Relaxed crystal structures

ThMo6S8 (R-3), relaxed in r2SCAN+rVV10:
{"group": "R-3", "cell": {"a": 9.066, "c": 11.45}, "sites": [["Th", "3a", 0, 0, 0], ["Mo", "18f", 0.0174, 0.1763, 0.4038], ["S", "18f", 0.3376, 0.2915, 0.4163], ["S", "6c", 0, 0, 0.2417]]}

MgMo3S4 (P1), relaxed in r2SCAN+rVV10:
{"group": "P1", "cell": {"a": 6.573, "b": 6.686, "c": 6.58, "alpha": 91.42, "beta": 95.56, "gamma": 98.02}, "sites": [["Mg", "1a", 0.146, 0.946, 0.909], ["Mg", "1a", 0.9761, 0.0449, 0.3995], ["Mo", "1a", 0.4082, 0.586, 0.1459], ["Mo", "1a", 0.5308, 0.2751, 0.3305], ["Mo", "1a", 0.2247, 0.4484, 0.464], ["Mo", "1a", 0.5846, 0.492, 0.6853], ["Mo", "1a", 0.4584, 0.8041, 0.4971], ["Mo", "1a", 0.7626, 0.6297, 0.3652], ["S", "1a", 0.7039, 0.4242, 0.051], ["S", "1a", 0.3538, 0.1572, 0.6429], ["S", "1a", 0.1291, 0.7534, 0.2731], ["S", "1a", 0.2816, 0.6491, 0.7801], ["S", "1a", 0.6252, 0.9232, 0.189], ["S", "1a", 0.8592, 0.3361, 0.5543], ["S", "1a", 0.1869, 0.253, 0.1322], ["S", "1a", 0.8032, 0.8317, 0.6951]]}

LiYMo6S8 (P-1), relaxed in r2SCAN+rVV10:
{"group": "P-1", "cell": {"a": 6.487, "b": 6.57, "c": 6.544, "alpha": 87.74, "beta": 90.38, "gamma": 92.93}, "sites": [["Y", "1a", 0, 0, 0], ["Li", "1b", 0, 0, 0.5], ["Mo", "2i", 0.4236, 0.5579, 0.2276], ["Mo", "2i", 0.5542, 0.2318, 0.4269], ["Mo", "2i", 0.2295, 0.4156, 0.5622], ["S", "2i", 0.7427, 0.3774, 0.1321], ["S", "2i", 0.3598, 0.1165, 0.7518], ["S", "2i", 0.1338, 0.7304, 0.351], ["S", "2i", 0.229, 0.2319, 0.2463]]}

MgMo3S4 (P-1), relaxed in r2SCAN+rVV10:
{"group": "P-1", "cell": {"a": 6.622, "b": 6.696, "c": 6.675, "alpha": 96.16, "beta": 92.04, "gamma": 96.52}, "sites": [["Mg", "1b", 0, 0, 0.5], ["Mg", "1d", 0.5, 0, 0], ["Mo", "2i", 0.417, 0.5343, 0.2348], ["Mo", "2i", 0.5453, 0.2366, 0.4144], ["Mo", "2i", 0.2345, 0.4161, 0.553], ["S", "2i", 0.7149, 0.3667, 0.1182], ["S", "2i", 0.3579, 0.1289, 0.7064], ["S", "2i", 0.1338, 0.694, 0.3706], ["S", "2i", 0.2152, 0.1957, 0.2196]]}

CaMo3S4 (P-1), relaxed in r2SCAN+rVV10:
{"group": "P-1", "cell": {"a": 6.709, "b": 6.706, "c": 6.924, "alpha": 100.32, "beta": 90.26, "gamma": 98.36}, "sites": [["Ca", "2i", 0.0211, 0.2191, 0.3981], ["Mo", "2i", 0.2375, 0.4022, 0.0456], ["Mo", "2i", 0.4153, 0.5322, 0.7454], ["Mo", "2i", 0.4562, 0.767, 0.1024], ["S", "2i", 0.1431, 0.696, 0.9158], ["S", "2i", 0.2182, 0.1791, 0.7229], ["S", "2i", 0.2817, 0.6148, 0.3856], ["S", "2i", 0.374, 0.1357, 0.1983]]}

SrMgMo6S8 (P1), relaxed in r2SCAN+rVV10:
{"group": "P1", "cell": {"a": 6.644, "b": 6.732, "c": 6.798, "alpha": 88.43, "beta": 90.66, "gamma": 96.07}, "sites": [["Sr", "1a", 0.03, 0.979, 0.997], ["Mg", "1a", 0.9255, 0.0646, 0.4748], ["Mo", "1a", 0.3779, 0.6185, 0.2325], ["Mo", "1a", 0.5031, 0.3027, 0.4136], ["Mo", "1a", 0.1929, 0.4693, 0.5562], ["Mo", "1a", 0.5363, 0.5018, 0.7534], ["Mo", "1a", 0.4084, 0.819, 0.5698], ["Mo", "1a", 0.7179, 0.6485, 0.43], ["S", "1a", 0.6739, 0.4576, 0.1218], ["S", "1a", 0.3238, 0.1724, 0.7175], ["S", "1a", 0.0932, 0.7722, 0.3715], ["S", "1a", 0.2389, 0.6576, 0.8642], ["S", "1a", 0.5958, 0.951, 0.2596], ["S", "1a", 0.8195, 0.353, 0.6248], ["S", "1a", 0.1745, 0.2911, 0.247], ["S", "1a", 0.7286, 0.8357, 0.7363]]}

BaMgMo6S8 (P1), relaxed in r2SCAN+rVV10:
{"group": "P1", "cell": {"a": 6.67, "b": 6.721, "c": 6.901, "alpha": 86.95, "beta": 90.23, "gamma": 93.47}, "sites": [["Ba", "1a", 0.03, 0.979, 0.997], ["Mg", "1a", 0.9422, 0.0137, 0.4789], ["Mo", "1a", 0.4077, 0.5758, 0.2494], ["Mo", "1a", 0.5403, 0.2573, 0.4324], ["Mo", "1a", 0.2278, 0.426, 0.5742], ["Mo", "1a", 0.5678, 0.4516, 0.765], ["Mo", "1a", 0.4329, 0.7715, 0.5803], ["Mo", "1a", 0.7462, 0.5988, 0.4412], ["S", "1a", 0.7072, 0.4107, 0.1381], ["S", "1a", 0.3695, 0.1264, 0.7316], ["S", "1a", 0.119, 0.7281, 0.3828], ["S", "1a", 0.2675, 0.6146, 0.8765], ["S", "1a", 0.618, 0.906, 0.2753], ["S", "1a", 0.8577, 0.3011, 0.6414], ["S", "1a", 0.215, 0.2517, 0.2756], ["S", "1a", 0.751, 0.7778, 0.7394]]}

CaWMo2S4 (P-1), relaxed in r2SCAN+rVV10:
{"group": "P-1", "cell": {"a": 6.682, "b": 6.719, "c": 6.951, "alpha": 100.36, "beta": 90.4, "gamma": 98.22}, "sites": [["Ca", "2i", 0.0218, 0.2192, 0.3994], ["W", "2i", 0.2387, 0.4032, 0.0453], ["Mo", "2i", 0.414, 0.5311, 0.7446], ["Mo", "2i", 0.4552, 0.7685, 0.1023], ["S", "2i", 0.1401, 0.6959, 0.9151], ["S", "2i", 0.216, 0.1783, 0.7252], ["S", "2i", 0.2799, 0.6146, 0.3835], ["S", "2i", 0.3734, 0.1377, 0.1987]]}

Mg2WMo5S8 (P1), relaxed in r2SCAN+rVV10:
{"group": "P1", "cell": {"a": 6.542, "b": 6.594, "c": 6.673, "alpha": 100.03, "beta": 90.83, "gamma": 98.12}, "sites": [["Mg", "1a", 0.0172, 0.209, 0.3982], ["Mg", "1a", 0.9816, 0.7888, 0.5994], ["W", "1a", 0.2332, 0.4067, 0.0429], ["Mo", "1a", 0.7724, 0.598, 0.9542], ["Mo", "1a", 0.418, 0.5326, 0.7324], ["Mo", "1a", 0.5865, 0.4714, 0.2644], ["Mo", "1a", 0.4611, 0.776, 0.1021], ["Mo", "1a", 0.544, 0.2283, 0.8946], ["S", "1a", 0.1464, 0.7094, 0.9001], ["S", "1a", 0.8596, 0.2945, 0.0968], ["S", "1a", 0.2034, 0.1729, 0.711], ["S", "1a", 0.8001, 0.831, 0.2873], ["S", "1a", 0.2691, 0.6265, 0.3854], ["S", "1a", 0.7348, 0.3777, 0.6109], ["S", "1a", 0.3644, 0.1409, 0.2119], ["S", "1a", 0.6387, 0.8635, 0.7851]]}

SrMo3S4 (P-1), relaxed in r2SCAN+rVV10:
{"group": "P-1", "cell": {"a": 6.808, "b": 6.817, "c": 7.141, "alpha": 101.26, "beta": 90.09, "gamma": 97.25}, "sites": [["Sr", "2i", 0.022, 0.2113, 0.3921], ["Mo", "2i", 0.2427, 0.4044, 0.0454], ["Mo", "2i", 0.4156, 0.5319, 0.7552], ["Mo", "2i", 0.4525, 0.7633, 0.1026], ["S", "2i", 0.1404, 0.6898, 0.9244], ["S", "2i", 0.2294, 0.1879, 0.7286], ["S", "2i", 0.2883, 0.6141, 0.3794], ["S", "2i", 0.3842, 0.1389, 0.1859]]}

CaMgMo6S8 (P1), relaxed in r2SCAN+rVV10:
{"group": "P1", "cell": {"a": 6.614, "b": 6.745, "c": 6.707, "alpha": 89.59, "beta": 93.57, "gamma": 97.13}, "sites": [["Ca", "1a", 0.104, 0.914, 0], ["Mg", "1a", 0.9496, 0.0107, 0.4807], ["Mo", "1a", 0.394, 0.5584, 0.2373], ["Mo", "1a", 0.5186, 0.2457, 0.419], ["Mo", "1a", 0.2124, 0.4136, 0.5573], ["Mo", "1a", 0.5648, 0.4509, 0.7653], ["Mo", "1a", 0.4364, 0.7651, 0.5805], ["Mo", "1a", 0.7414, 0.5943, 0.4445], ["S", "1a", 0.6888, 0.3982, 0.1343], ["S", "1a", 0.3448, 0.1196, 0.7238], ["S", "1a", 0.1128, 0.7178, 0.3719], ["S", "1a", 0.2669, 0.6026, 0.8684], ["S", "1a", 0.6093, 0.8924, 0.2717], ["S", "1a", 0.8427, 0.3001, 0.635], ["S", "1a", 0.18, 0.2322, 0.2397], ["S", "1a", 0.7685, 0.7874, 0.7609]]}

CaMgMo6S8 (P1), relaxed in r2SCAN:
{"group": "P1", "cell": {"a": 6.645, "b": 6.785, "c": 6.752, "alpha": 89.85, "beta": 93.93, "gamma": 97.4}, "sites": [["Ca", "1a", 0.104, 0.914, 0], ["Mg", "1a", 0.941, 0.0115, 0.4817], ["Mo", "1a", 0.3838, 0.5585, 0.2393], ["Mo", "1a", 0.5083, 0.2484, 0.4187], ["Mo", "1a", 0.2044, 0.4149, 0.5567], ["Mo", "1a", 0.5571, 0.4525, 0.7634], ["Mo", "1a", 0.429, 0.7644, 0.5811], ["Mo", "1a", 0.7315, 0.5953, 0.445], ["S", "1a", 0.6753, 0.4002, 0.1351], ["S", "1a", 0.3361, 0.1217, 0.7208], ["S", "1a", 0.1038, 0.7182, 0.373], ["S", "1a", 0.2623, 0.6027, 0.8681], ["S", "1a", 0.5983, 0.8924, 0.2763], ["S", "1a", 0.8337, 0.3029, 0.6319], ["S", "1a", 0.1694, 0.2326, 0.2405], ["S", "1a", 0.7627, 0.7885, 0.7606]]}

CaMgMo6S8 (P-1), relaxed in r2SCAN+rVV10:
{"group": "P-1", "cell": {"a": 6.602, "b": 6.745, "c": 13.413, "alpha": 89.86, "beta": 92.69, "gamma": 97.49}, "sites": [["Ca", "2i", 0.1145, 0.9036, 0.7542], ["Mg", "1a", 0, 0, 0], ["Mg", "1b", 0, 0, 0.5], ["Mo", "2i", 0.4198, 0.5535, 0.8683], ["Mo", "2i", 0.5383, 0.2394, 0.9591], ["Mo", "2i", 0.235, 0.4104, 0.0297], ["Mo", "2i", 0.4152, 0.5544, 0.3678], ["Mo", "2i", 0.5433, 0.2408, 0.4595], ["Mo", "2i", 0.2343, 0.4095, 0.5275], ["S", "2i", 0.7124, 0.3914, 0.8153], ["S", "2i", 0.3598, 0.1134, 0.114], ["S", "2i", 0.1393, 0.7089, 0.9364], ["S", "2i", 0.2023, 0.2269, 0.8703], ["S", "2i", 0.7144, 0.4027, 0.3157], ["S", "2i", 0.3614, 0.1122, 0.6119], ["S", "2i", 0.137, 0.7074, 0.4341], ["S", "2i", 0.2128, 0.2168, 0.3695]]}
